Relaxed structures from a DFT study of an O vacancy in a stack of amorphous Al2O3 between TiN(001) electrodes

They can include metastable forms and reference structures, such as a clean host or a free molecule. Learned potentials proposed many of the starting structures, and made any amorphous part.

A periodic cell (Al68N65O101Ti65), relaxed in r2SCAN:
299
Lattice="10.79 0 0 0 10.79 0 0.0712 -0.8978 25.9764" pbc="T T T"
N 8.299 2.712 0.048
Ti 10.281 3.11 0.028
Ti 1.205 5.701 0.03
N 0.84 7.702 0.036
N 6.676 0.211 0.062
Ti 8.696 0.615 0.079
Ti 2.073 1.436 0.094
Ti 5.51 6.51 0.077
N 7.484 6.908 0.104
Ti 9.508 7.314 0.066
Ti 2.927 8.158 0.111
N 9.121 9.346 0.068
Ti 0.355 9.695 0.135
Ti 4.644 10.608 0.102
Ti 7.109 8.971 0.166
Ti 3.344 6.045 2.046
Ti 0.012 1.077 2.132
N 2.092 1.491 2.115
Ti 4.169 1.913 2.07
N 6.244 2.32 2.101
N 10.391 3.149 2.102
Ti 1.681 3.566 2.061
N 3.755 3.978 2.06
Ti 5.829 4.392 2.117
N 7.901 4.803 2.127
Ti 9.973 5.216 2.111
N 1.267 5.635 2.083
N 5.42 6.466 2.135
Ti 0.862 7.7 2.138
N 2.926 8.126 2.138
Ti 5 8.546 2.125
Ti 2.505 10.202 2.107
N 4.586 10.624 2.128
Ti 6.669 0.257 2.173
N 8.739 0.654 2.165
Ti 8.313 2.735 2.155
Ti 7.486 6.867 2.18
N 9.567 7.29 2.163
N 7.077 8.958 2.164
Ti 9.162 9.357 2.194
N 0.438 9.78 2.173
N 0.03 1.087 4.244
Ti 2.106 1.499 4.207
N 4.184 1.919 4.219
N 8.337 2.743 4.248
Ti 10.409 3.167 4.232
N 1.691 3.576 4.218
Ti 3.765 3.984 4.214
N 5.841 4.402 4.225
N 9.992 5.23 4.232
Ti 1.281 5.652 4.227
N 3.349 6.058 4.216
Ti 5.417 6.472 4.248
Ti 2.935 8.134 4.232
N 5.016 8.551 4.244
N 2.521 10.213 4.218
Ti 4.59 10.637 4.236
N 6.68 0.256 4.27
Ti 8.76 0.674 4.28
Ti 6.258 2.334 4.252
Ti 7.916 4.814 4.259
N 7.508 6.893 4.277
Ti 9.585 7.299 4.287
N 0.857 7.716 4.276
Ti 7.093 8.966 4.3
N 9.163 9.384 4.306
Ti 0.45 9.789 4.259
N 4.606 -0.152 6.306
N 2.117 1.511 6.317
N 6.273 2.333 6.332
N 3.775 3.995 6.324
Ti 5.83 4.408 6.335
Ti 10.029 5.257 6.348
N 5.433 6.486 6.335
N 2.947 8.144 6.327
Ti 2.527 10.222 6.328
Ti 6.698 0.245 6.367
N 8.769 0.683 6.398
Ti 0.048 1.11 6.358
Ti 4.185 1.928 6.358
Ti 8.355 2.746 6.36
N 10.423 3.182 6.374
Ti 1.709 3.604 6.368
N 7.931 4.833 6.355
N 1.288 5.658 6.352
Ti 3.353 6.054 6.375
Ti 7.512 6.927 6.39
N 9.587 7.322 6.411
Ti 0.869 7.713 6.42
Ti 5.025 8.565 6.368
N 7.097 8.979 6.368
Ti 9.166 9.399 6.423
N 0.456 9.805 6.384
Ti 4.539 -0.157 8.319
Ti 5.465 6.449 8.343
Ti 8.869 0.747 8.446
Ti 2.063 1.406 8.355
Ti 6.347 2.399 8.359
Ti 10.345 3.235 8.449
Ti 3.885 3.97 8.375
Ti 7.939 4.812 8.384
Ti 1.248 5.715 8.412
Ti 2.938 8.23 8.36
Ti 7.089 8.996 8.386
Ti 0.51 9.842 8.418
N 0.056 1.118 8.515
N 8.366 2.774 8.539
N 1.717 3.596 8.542
N 5.885 4.414 8.49
N 10.002 5.282 8.452
N 3.401 6.076 8.532
Ti 9.611 7.286 8.457
N 2.53 10.228 8.455
N 6.728 0.262 8.559
N 4.203 1.911 8.562
N 7.5 6.929 8.637
N 5.012 8.585 8.567
N 9.186 9.405 8.716
N 0.879 7.768 8.751
O 4.76 -0.137 10.439
Al 1.687 3.374 10.411
O 3.715 4.119 10.443
Al 3.505 6.071 10.434
Al 6.712 0.282 10.494
O 2.285 1.543 10.485
Al 4.193 1.617 10.5
O 6.174 2.142 10.46
O 3.109 8.063 10.531
O 10.693 3.696 10.597
O 7.87 5.056 10.625
Al 7.411 6.938 10.575
Al 4.841 8.771 10.594
O 6.854 8.986 10.609
O 8.658 0.373 10.742
O 1.599 5.997 10.679
O 5.374 6.729 10.651
Al 9.325 9.396 10.737
O 9.213 7.508 10.835
Al 1.283 7.92 10.763
O 0.45 9.645 10.832
Al 6.885 3.607 11.176
Al 9.377 4.43 11.478
Al 1.394 0.331 11.651
O 8.384 2.971 11.921
O 2.07 3.605 12.098
Al 9.131 1.367 12.207
O 0.133 1.501 12.183
O 4.366 2.09 12.232
O 6.601 0.125 12.268
Al 3.88 3.882 12.304
O 3.572 5.857 12.302
O 5.822 4.438 12.374
Al 1.73 5.791 12.477
O 7.179 7.126 12.464
O 5.078 8.605 12.473
Al 5.309 6.699 12.566
O 1.021 7.505 12.617
Al 6.881 9.159 12.629
O 8.793 9.181 12.586
O 9.622 5.545 12.871
Al 8.991 7.273 12.864
Al 5.491 1.067 13.217
Al 0.895 2.802 13.246
O 1.201 4.799 13.801
O 8.944 0.704 13.86
Al 2.679 0.165 14.007
Al 5.896 3.725 14.035
O 4.469 -0.014 14.126
O 6.466 2.156 14.123
O 10.058 3.075 14.163
O 4.144 3.994 14.187
O 4.927 6.999 14.299
Al 1.128 8.302 14.26
Al 4.502 8.84 14.34
O 2.725 8.986 14.274
O 2.091 2.193 14.355
O 6.899 9.426 14.468
Al 8.917 9.74 14.47
Al 10.44 4.775 14.551
O 9.177 7.871 14.611
O 0.161 9.772 14.841
Al 9.146 1.84 15.2
Al 2.608 3.687 15.298
O 6.359 4.83 15.289
Al 4.689 5.676 15.417
O 0.744 6.993 15.411
O 9.275 5.459 15.64
O 2.994 5.403 15.775
O 2.532 0.319 15.897
Al 0.799 0.017 16.131
O 0.857 4.105 16.087
Al 9.867 7.095 16.133
O 8.422 -0.223 16.17
O 4.854 9.009 16.193
Al 6.467 9.981 16.155
O 10.54 1.472 16.342
O 8.076 2.873 16.309
Al 7.853 4.709 16.279
O 5.774 0.887 16.596
Al 3.96 1.116 16.674
O 3.461 2.863 16.784
Al 1.678 5.952 16.8
O 4.953 6.306 17.067
Al 0.342 2.905 17.252
O 9.805 8.471 17.316
Al 6.769 2.151 17.363
Al 4.128 7.858 17.377
O 2.374 7.656 17.469
O 7.604 5.675 17.663
O 0.157 6.431 17.729
O 7.016 9.335 17.799
Al 8.744 9.8 17.772
O 0.984 10.107 17.778
O 5.934 3.539 18.085
Al 5.998 5.356 18.127
Al 0.74 8.262 18.062
O 3.761 0.598 18.34
O 1.925 4.838 18.3
O 1.497 2.132 18.358
O 10.037 3.726 18.399
Al 2.862 3.363 18.52
Al 2.009 0.465 18.641
O 7.854 1.411 18.68
Al 0.212 5.213 19.085
O 4.734 7.95 19.056
Al 8.87 2.764 19.318
Al 6.246 8.796 19.287
O 9.241 9.909 19.521
O 5.368 5.398 19.772
O 0.473 8.258 19.839
O 9.626 6.124 20.017
O 5.692 -0.572 20.125
O 5.707 1.821 20.086
O 3.707 3.192 20.077
Al 5.704 3.597 20.132
O 7.717 3.8 20.135
O 7.515 7.952 20.138
Al 4.267 0.695 20.166
Al 6.948 0.67 20.152
Al 9.413 7.97 20.191
O 2.417 0.222 20.265
O 9.978 1.901 20.412
Al 4.454 6.766 20.429
O 0.894 4.451 20.622
O 2.737 6.693 20.689
Al 9.629 0.201 20.922
Al 8.621 5.062 21.009
Al 1.685 8.022 21.129
Al 0.171 3.03 21.45
O 7.946 0.314 21.556
O 5.322 7.525 21.773
Al 1.656 5.416 21.913
Al 7.263 7.655 21.912
O 0.141 0.017 22.035
Al 2.001 0.366 21.971
O 3.949 1.064 21.977
Al 3.753 3.06 22.004
O 5.547 3.66 21.97
O 7.463 5.871 22.032
O 9.146 8.16 21.968
O 1.689 2.302 22.06
O 9.643 4.064 22.068
O 2.364 9.295 22.097
O 0.818 6.935 22.243
O 3.215 4.806 22.452
Al 6.593 4.639 23.047
Al 10.325 7.658 23.209
Al 7.395 -0.216 23.255
O 6.781 8.82 23.251
Al 5.012 8.218 23.415
O 0.944 4.416 23.613
Al 4.417 0.883 23.775
O 6.206 0.954 23.836
O 3.555 2.624 23.842
Al 9.787 4.494 23.838
Al 10.713 0.116 23.889
O 1.96 0.327 23.868
Al 1.607 2.659 23.917
Al 3.741 5.621 23.913
O 3.35 7.4 23.852
Al 2.431 9.201 23.908
O 4.277 9.785 23.896
O 8.948 -0.243 24.027
O 10.671 2.002 23.97
O 7.964 4.045 24.001
O 5.492 5.675 23.953
O 9.641 6.293 24.025
O 0.487 8.963 24.015
N 3.388 5.168 25.721
N 4.237 0.97 25.846
N 1.735 2.651 25.877
N 10.018 4.294 25.851
N 5.127 7.682 25.923
N 2.546 9.267 25.907
N 10.858 0.139 25.956
Ti 6.375 1.395 25.967
Ti 3.902 3.056 25.964
N 5.892 3.484 25.953
Ti 7.897 3.875 25.973

A periodic cell (Al68N65O101Ti65), relaxed in r2SCAN:
299
Lattice="10.79 0 0 0 10.79 0 0.0712 -0.8978 25.9764" pbc="T T T"
N 8.29 2.714 0.04
Ti 10.275 3.108 0.028
Ti 1.202 5.696 0.032
N 0.831 7.702 0.03
N 6.671 0.218 0.058
Ti 8.691 0.617 0.072
Ti 2.064 1.437 0.092
Ti 5.497 6.502 0.074
N 7.476 6.907 0.094
Ti 9.504 7.316 0.059
Ti 2.902 8.157 0.103
Ti 7.111 8.978 0.149
N 9.115 9.346 0.05
Ti 0.346 9.699 0.128
Ti 4.634 10.62 0.101
Ti 3.329 6.045 2.025
Ti 10.79 1.08 2.123
N 2.075 1.486 2.111
Ti 4.148 1.908 2.073
N 6.228 2.316 2.094
Ti 8.303 2.73 2.146
N 10.374 3.145 2.095
Ti 1.658 3.561 2.055
N 3.738 3.976 2.056
Ti 5.816 4.389 2.11
N 7.884 4.799 2.12
Ti 9.954 5.206 2.098
N 1.249 5.63 2.079
N 5.404 6.464 2.125
Ti 0.846 7.694 2.135
N 2.908 8.122 2.131
Ti 4.983 8.545 2.112
N 7.059 8.956 2.146
Ti 2.492 10.196 2.094
N 4.57 10.622 2.123
Ti 6.649 0.255 2.161
N 8.724 0.652 2.156
Ti 7.47 6.867 2.165
N 9.549 7.285 2.151
Ti 9.142 9.355 2.185
N 0.423 9.777 2.16
N 10.793 1.076 4.232
Ti 2.079 1.489 4.201
N 4.157 1.91 4.213
Ti 6.234 2.324 4.243
N 8.308 2.733 4.237
Ti 10.38 3.156 4.215
N 1.666 3.566 4.209
Ti 3.738 3.981 4.21
N 5.813 4.394 4.218
Ti 7.886 4.805 4.25
N 9.966 5.22 4.218
Ti 1.26 5.642 4.221
N 3.322 6.051 4.211
Ti 5.384 6.461 4.222
Ti 2.91 8.125 4.221
N 4.987 8.543 4.214
Ti 0.425 9.782 4.247
N 2.495 10.205 4.214
Ti 4.56 10.628 4.217
N 6.649 0.246 4.262
Ti 8.729 0.663 4.27
N 7.477 6.883 4.263
Ti 9.556 7.287 4.275
N 0.831 7.707 4.261
Ti 7.063 8.957 4.275
N 9.133 9.373 4.291
N 4.566 -0.164 6.318
Ti 10.797 1.086 6.344
N 2.081 1.497 6.305
Ti 4.151 1.924 6.344
N 6.234 2.321 6.32
Ti 8.313 2.732 6.347
N 3.738 3.982 6.318
Ti 5.789 4.392 6.324
N 7.894 4.816 6.344
Ti 9.998 5.239 6.336
N 1.255 5.644 6.341
N 5.394 6.471 6.323
N 2.906 8.13 6.326
Ti 4.984 8.546 6.322
Ti 2.489 10.21 6.339
Ti 6.65 0.229 6.365
N 8.725 0.666 6.382
N 10.388 3.162 6.358
Ti 1.679 3.587 6.355
Ti 3.317 6.037 6.387
Ti 7.475 6.907 6.376
N 9.55 7.301 6.38
Ti 0.828 7.702 6.387
N 7.059 8.962 6.357
Ti 9.135 9.381 6.394
N 0.418 9.789 6.361
Ti 2.018 1.404 8.337
Ti 6.301 2.39 8.34
Ti 5.405 6.465 8.346
Ti 4.497 -0.221 8.352
Ti 8.817 0.73 8.424
Ti 10.306 3.2 8.435
Ti 3.83 3.981 8.368
Ti 7.901 4.777 8.366
N 9.962 5.255 8.441
Ti 1.207 5.676 8.39
Ti 9.558 7.255 8.398
Ti 2.937 8.229 8.365
N 4.978 8.55 8.437
Ti 6.976 8.959 8.384
Ti 0.46 9.81 8.4
N 10.799 1.09 8.495
N 4.162 1.901 8.509
N 8.32 2.749 8.523
N 1.672 3.586 8.526
N 5.835 4.396 8.472
N 2.48 10.214 8.488
N 6.653 0.24 8.571
N 3.352 6.067 8.601
N 7.469 6.891 8.635
N 9.14 9.374 8.625
N 0.815 7.725 8.668
Al 1.651 3.378 10.416
O 4.637 -0.019 10.491
Al 6.611 0.36 10.466
O 2.192 1.568 10.462
Al 4.117 1.837 10.471
O 6.127 2.197 10.477
O 3.604 3.754 10.484
Al 3.438 6.337 10.465
Al 7.212 6.876 10.528
O 10.64 3.575 10.554
O 5.362 6.53 10.646
O 2.874 8.102 10.603
O 7.211 8.856 10.562
Al 9.126 9.354 10.629
O 8.554 0.382 10.675
O 7.867 5.036 10.655
O 1.501 5.949 10.692
Al 0.836 7.786 10.717
O 0.292 9.621 10.672
O 9.631 7.51 10.891
Al 6.868 3.618 11.246
Al 1.358 0.164 11.316
Al 3.688 9.499 11.437
Al 9.391 4.376 11.462
O 8.379 2.933 11.955
O 0.094 1.21 12.086
Al 9.082 1.277 12.145
O 6.538 0.066 12.226
O 1.854 3.62 12.199
O 3.515 5.796 12.24
O 4.308 2.087 12.271
Al 3.747 3.837 12.335
O 5.789 4.469 12.439
O 7.227 7.095 12.404
O 5.005 8.609 12.426
Al 6.833 9.062 12.411
Al 1.65 5.768 12.492
Al 5.319 6.566 12.507
O 8.724 9.178 12.57
O 0.944 7.497 12.672
O 9.806 5.487 12.829
Al 9.165 7.291 12.782
Al 0.88 2.402 13.137
Al 5.441 1.054 13.192
O 8.91 0.67 13.848
O 1.464 5.024 14.049
O 4.473 -0.057 14.112
O 2.041 1.635 14.106
O 6.414 2.148 14.097
O 10.21 2.985 14.074
Al 5.788 3.7 14.074
O 4.026 3.933 14.188
O 2.926 8.858 14.247
Al 2.679 -0.043 14.254
O 5.052 6.964 14.253
Al 1.276 8.288 14.264
Al 4.731 8.825 14.36
O 6.76 9.357 14.441
Al 8.624 9.702 14.38
Al 10.614 4.677 14.531
O 9.296 7.955 14.586
O 0.711 9.943 14.721
Al 9.218 1.819 15.156
Al 2.606 3.97 15.331
O 6.353 4.795 15.316
O 9.405 5.456 15.549
Al 4.838 5.82 15.537
O 0.874 7.147 15.547
O 3.145 5.561 15.946
O 0.906 3.951 16.044
O 8.358 -0.3 16.118
O 2.688 0.327 16.098
Al 9.956 7.125 16.115
Al 0.921 0.076 16.181
O 8.153 2.885 16.227
Al 7.947 4.726 16.194
O 4.901 9.026 16.242
Al 6.459 10.015 16.214
O 10.542 1.433 16.365
O 5.827 0.949 16.607
Al 4.044 1.266 16.749
O 3.474 2.977 16.773
Al 1.803 6.16 16.928
O 5.145 6.449 17.149
Al 6.852 2.209 17.345
Al 0.362 2.868 17.284
O 9.86 8.533 17.279
Al 4.204 7.938 17.48
O 7.744 5.693 17.585
O 2.448 7.758 17.614
O 0.195 6.489 17.762
Al 8.755 9.804 17.765
O 1.02 10.16 17.828
O 7.023 9.375 17.854
O 6.022 3.596 18.062
Al 0.749 8.345 18.108
Al 6.161 5.404 18.166
O 1.932 4.885 18.291
O 3.861 0.748 18.411
O 1.546 2.154 18.376
O 10.065 3.743 18.386
Al 2.883 3.422 18.535
Al 2.108 0.498 18.65
O 7.904 1.457 18.665
Al 0.225 5.237 19.094
O 4.764 8.024 19.154
Al 8.905 2.805 19.339
Al 6.285 8.845 19.365
O 9.249 9.927 19.514
O 5.451 5.455 19.782
O 0.477 8.289 19.874
O 9.641 6.141 20.029
O 5.761 1.879 20.107
O 3.752 3.268 20.078
O 7.747 3.849 20.131
O 5.742 -0.514 20.174
Al 4.328 0.737 20.213
Al 6.996 0.727 20.164
Al 5.722 3.647 20.155
O 7.537 7.958 20.178
Al 9.431 7.982 20.233
O 2.483 0.213 20.272
O 10.002 1.92 20.415
Al 4.496 6.793 20.489
O 0.902 4.454 20.621
O 2.77 6.705 20.689
Al 9.656 0.214 20.919
Al 8.645 5.087 21.042
Al 1.714 8.021 21.143
Al 0.189 3.034 21.481
O 7.982 0.338 21.564
O 5.349 7.534 21.848
Al 1.645 5.402 21.945
O 0.166 0.026 22.026
Al 2.021 0.365 21.967
O 3.984 1.098 21.989
O 1.721 2.305 22.049
Al 3.773 3.083 22.023
O 5.561 3.695 21.985
Al 7.275 7.668 21.963
O 9.162 8.175 21.997
O 9.653 4.067 22.075
O 7.485 5.887 22.06
O 2.375 9.304 22.102
O 0.828 6.935 22.242
O 3.224 4.818 22.453
Al 6.601 4.662 23.069
Al 10.345 7.66 23.225
Al 7.405 -0.209 23.266
O 6.819 8.819 23.311
O 0.952 4.41 23.585
Al 5.052 8.167 23.553
Al 4.423 0.881 23.788
O 6.212 0.961 23.834
O 3.563 2.639 23.85
Al 9.788 4.486 23.849
Al 10.723 0.123 23.884
O 1.98 0.345 23.862
O 10.678 2.01 23.942
Al 1.622 2.645 23.916
Al 3.731 5.625 23.921
O 3.318 7.395 23.862
Al 2.451 9.198 23.907
O 4.29 9.777 23.906
O 8.961 -0.23 24.022
O 7.967 4.043 23.999
O 5.484 5.702 23.95
O 9.651 6.287 24.017
O 0.5 8.974 24.01
N 3.381 5.166 25.72
N 4.232 0.972 25.843
N 10.016 4.293 25.842
N 5.129 7.701 25.845
N 10.855 0.142 25.944
N 1.729 2.651 25.87
N 5.883 3.488 25.94
N 2.538 9.272 25.903
Ti 6.372 1.403 25.965
Ti 3.896 3.058 25.962
Ti 7.886 3.875 25.973

A periodic cell (Al68N65O101Ti65), relaxed in r2SCAN:
299
Lattice="10.79 0 0 0 10.79 0 0.0712 -0.8978 25.9764" pbc="T T T"
N 8.295 2.717 0.036
Ti 10.279 3.109 0.024
Ti 1.205 5.697 0.02
N 0.835 7.705 0.022
N 9.12 9.351 0.043
N 6.675 0.224 0.053
Ti 8.698 0.621 0.069
Ti 2.067 1.44 0.088
Ti 5.505 6.497 0.064
N 7.479 6.911 0.084
Ti 9.51 7.323 0.053
Ti 2.898 8.161 0.097
Ti 7.119 8.982 0.136
Ti 0.35 9.703 0.12
Ti 4.636 10.631 0.097
N 3.739 3.977 2.047
Ti 3.325 6.046 2.018
Ti 10.793 1.082 2.109
N 2.075 1.487 2.109
Ti 4.146 1.905 2.066
N 6.229 2.317 2.086
Ti 8.311 2.729 2.143
N 10.376 3.144 2.094
Ti 1.656 3.562 2.055
Ti 5.819 4.389 2.104
N 7.888 4.799 2.111
Ti 9.957 5.204 2.091
N 1.249 5.632 2.073
N 5.405 6.466 2.112
N 9.551 7.286 2.142
Ti 0.847 7.695 2.124
N 2.909 8.123 2.122
Ti 4.986 8.548 2.099
N 7.062 8.958 2.134
Ti 2.491 10.196 2.093
N 4.572 10.622 2.115
Ti 6.653 0.256 2.152
N 8.727 0.653 2.155
Ti 7.474 6.869 2.156
Ti 9.142 9.361 2.18
N 0.423 9.778 2.155
N 6.647 0.244 4.25
N 10.792 1.074 4.248
Ti 2.075 1.491 4.202
N 4.156 1.91 4.202
Ti 6.232 2.321 4.236
N 8.307 2.73 4.233
Ti 10.379 3.149 4.217
N 1.664 3.565 4.203
Ti 3.737 3.981 4.19
N 5.811 4.392 4.208
Ti 7.884 4.801 4.238
N 9.964 5.217 4.208
Ti 1.259 5.639 4.211
N 3.322 6.048 4.201
Ti 5.381 6.459 4.208
Ti 2.909 8.119 4.206
N 4.985 8.541 4.201
Ti 0.421 9.783 4.249
N 2.494 10.203 4.204
Ti 4.56 10.627 4.203
Ti 8.729 0.662 4.273
N 7.474 6.879 4.25
Ti 9.558 7.283 4.262
N 0.831 7.704 4.251
Ti 7.061 8.956 4.262
N 9.131 9.37 4.281
N 4.561 -0.17 6.31
N 2.079 1.492 6.29
Ti 4.14 1.926 6.328
N 6.23 2.319 6.309
Ti 8.313 2.725 6.338
Ti 1.674 3.576 6.343
N 3.734 3.98 6.316
Ti 5.785 4.395 6.305
N 7.889 4.809 6.333
Ti 9.991 5.222 6.325
N 1.251 5.641 6.33
N 5.39 6.466 6.311
N 2.902 8.125 6.319
Ti 4.975 8.533 6.307
N 7.052 8.956 6.339
N 0.414 9.786 6.332
Ti 2.484 10.208 6.318
Ti 6.645 0.223 6.354
N 8.72 0.66 6.38
Ti 10.797 1.081 6.399
N 10.386 3.152 6.363
Ti 3.319 6.033 6.377
Ti 7.47 6.899 6.358
N 9.547 7.292 6.367
Ti 0.827 7.706 6.376
Ti 9.128 9.375 6.379
Ti 2.081 1.449 8.316
Ti 6.276 2.393 8.327
Ti 5.391 6.458 8.341
Ti 0.462 9.724 8.348
Ti 4.483 -0.244 8.35
Ti 8.754 0.727 8.423
Ti 3.806 3.99 8.394
N 5.82 4.395 8.444
Ti 7.887 4.76 8.357
N 9.954 5.25 8.422
Ti 1.228 5.681 8.367
Ti 9.559 7.229 8.383
Ti 2.94 8.207 8.376
N 4.975 8.54 8.421
Ti 6.969 8.943 8.362
N 6.633 0.24 8.531
N 4.146 1.894 8.483
N 8.307 2.743 8.507
Ti 10.296 3.237 8.455
N 1.651 3.605 8.499
N 2.472 10.206 8.451
N 3.356 6.066 8.608
N 7.464 6.876 8.61
N 9.12 9.343 8.581
N 0.025 1.044 8.707
N 0.815 7.7 8.693
Al 6.52 0.363 10.418
O 2.135 1.594 10.441
Al 4.083 1.896 10.444
O 4.645 -0.041 10.463
Al 0.62 0.65 10.523
O 6.072 2.231 10.468
O 10.597 3.605 10.508
Al 1.668 3.654 10.456
O 3.551 3.727 10.452
Al 3.486 6.293 10.523
Al 7.189 6.839 10.509
O 7.208 8.813 10.527
O 8.463 0.344 10.572
O 7.837 5.017 10.619
O 5.383 6.499 10.626
O 2.814 8.105 10.586
Al 9.087 9.32 10.58
O 0.23 9.682 10.586
O 1.629 5.692 10.741
Al 0.854 7.907 10.74
O 9.687 7.519 10.889
Al 6.768 3.671 11.298
Al 9.33 4.329 11.46
Al 3.63 9.522 11.547
O 10.523 1.212 11.932
O 8.273 2.912 11.943
O 6.677 0.102 12.215
Al 8.719 1.177 12.16
O 4.345 1.847 12.258
O 1.627 3.404 12.254
O 3.567 6.093 12.329
O 7.276 7.094 12.374
Al 6.856 9.013 12.356
O 5.074 8.629 12.461
O 8.723 9.181 12.548
O 5.918 4.61 12.566
Al 1.83 5.87 12.558
Al 5.343 6.482 12.55
O 0.963 7.507 12.647
O 9.747 5.439 12.831
Al 9.165 7.255 12.759
Al 3.062 2.706 12.974
Al 0.55 2.202 13.078
Al 5.532 0.949 13.251
O 2.005 1.49 13.753
O 8.861 0.635 13.876
Al 2.723 -0.222 13.997
O 1.479 5.04 14.037
O 6.399 2.179 14.066
Al 5.669 3.702 14.051
O 4.549 -0.095 14.215
O 10.127 2.921 14.155
O 3.87 3.603 14.252
O 5.217 6.991 14.316
Al 1.312 8.269 14.263
O 2.986 8.732 14.417
Al 4.794 8.803 14.402
Al 8.635 9.67 14.368
Al 10.6 4.644 14.462
O 6.812 9.398 14.518
O 9.298 7.939 14.574
O 0.738 9.927 14.663
Al 9.112 1.68 15.285
O 6.242 4.718 15.39
Al 2.621 4.071 15.46
O 9.411 5.426 15.534
O 0.875 7.148 15.55
Al 4.941 5.946 15.645
O 2.677 0.482 15.94
O 3.218 5.65 15.932
O 0.93 3.934 16.035
Al 0.984 0.07 16.116
Al 9.95 7.109 16.112
O 8.401 -0.138 16.161
Al 7.928 4.702 16.163
Al 6.454 10.08 16.245
O 8.118 2.872 16.288
O 4.935 9.052 16.308
O 10.582 1.411 16.363
O 5.815 1.007 16.637
Al 4.019 1.305 16.729
O 3.482 3.039 16.855
Al 1.825 6.236 16.925
O 9.858 8.573 17.248
Al 0.362 2.859 17.269
O 5.173 6.519 17.262
Al 6.818 2.248 17.419
O 7.753 5.705 17.539
Al 4.204 8.007 17.541
O 2.452 7.798 17.641
O 1.071 -0.615 17.776
O 0.19 6.525 17.752
Al 8.789 9.868 17.774
O 7.063 9.427 17.86
O 6.017 3.645 18.143
Al 0.74 8.383 18.094
Al 6.208 5.443 18.224
O 1.944 4.945 18.268
O 3.837 0.723 18.38
O 1.537 2.191 18.405
O 10.076 3.759 18.372
Al 2.865 3.47 18.571
Al 2.09 0.53 18.652
O 7.902 1.485 18.709
Al 0.221 5.263 19.069
O 4.759 8.093 19.214
Al 8.921 2.833 19.346
Al 6.309 8.886 19.365
O 9.284 9.952 19.521
O 5.481 5.503 19.831
O 0.485 8.313 19.862
O 9.646 6.163 20.021
O 5.73 1.901 20.089
O 3.744 3.317 20.099
O 7.769 3.877 20.143
O 5.759 -0.483 20.187
Al 4.321 0.73 20.198
Al 6.989 0.776 20.198
Al 5.705 3.675 20.156
O 7.544 7.982 20.184
Al 9.439 8.006 20.235
O 2.474 0.233 20.269
O 10.021 1.945 20.418
Al 4.514 6.834 20.522
O 0.926 4.478 20.592
O 2.781 6.719 20.705
Al 9.664 0.244 20.928
Al 8.665 5.112 21.054
Al 1.716 8.049 21.133
Al 0.215 3.065 21.466
O 7.991 0.364 21.576
Al 1.695 5.45 21.886
O 5.362 7.552 21.888
O 0.176 0.039 22.028
Al 2.029 0.381 21.97
O 3.984 1.103 21.982
O 1.729 2.324 22.05
Al 3.78 3.09 22.029
O 5.573 3.694 21.988
Al 7.282 7.684 21.976
O 9.171 8.19 21.998
O 9.688 4.096 22.072
O 7.498 5.904 22.071
O 2.386 9.32 22.096
O 0.83 6.951 22.222
O 3.233 4.824 22.451
Al 6.612 4.667 23.066
Al 10.355 7.666 23.221
Al 7.413 -0.202 23.278
O 6.841 8.826 23.337
O 0.969 4.421 23.613
Al 5.069 8.159 23.604
Al 4.424 0.882 23.785
O 6.213 0.968 23.831
O 3.569 2.643 23.849
Al 9.811 4.493 23.85
Al 10.733 0.131 23.884
O 1.991 0.351 23.861
O 10.687 2.017 23.947
Al 1.625 2.663 23.918
Al 3.728 5.627 23.924
O 5.484 5.695 23.949
O 3.31 7.395 23.863
Al 2.461 9.201 23.901
O 4.297 9.779 23.908
O 8.973 -0.221 24.022
O 7.984 4.046 23.989
O 9.662 6.294 24.014
O 0.511 8.98 24.004
N 3.386 5.168 25.721
N 4.236 0.976 25.839
N 10.019 4.296 25.843
N 5.136 7.71 25.811
N 0.07 0.145 25.942
N 1.733 2.651 25.871
N 5.888 3.491 25.932
N 2.541 9.276 25.901
Ti 6.376 1.409 25.96
Ti 3.899 3.058 25.961
Ti 7.892 3.877 25.964
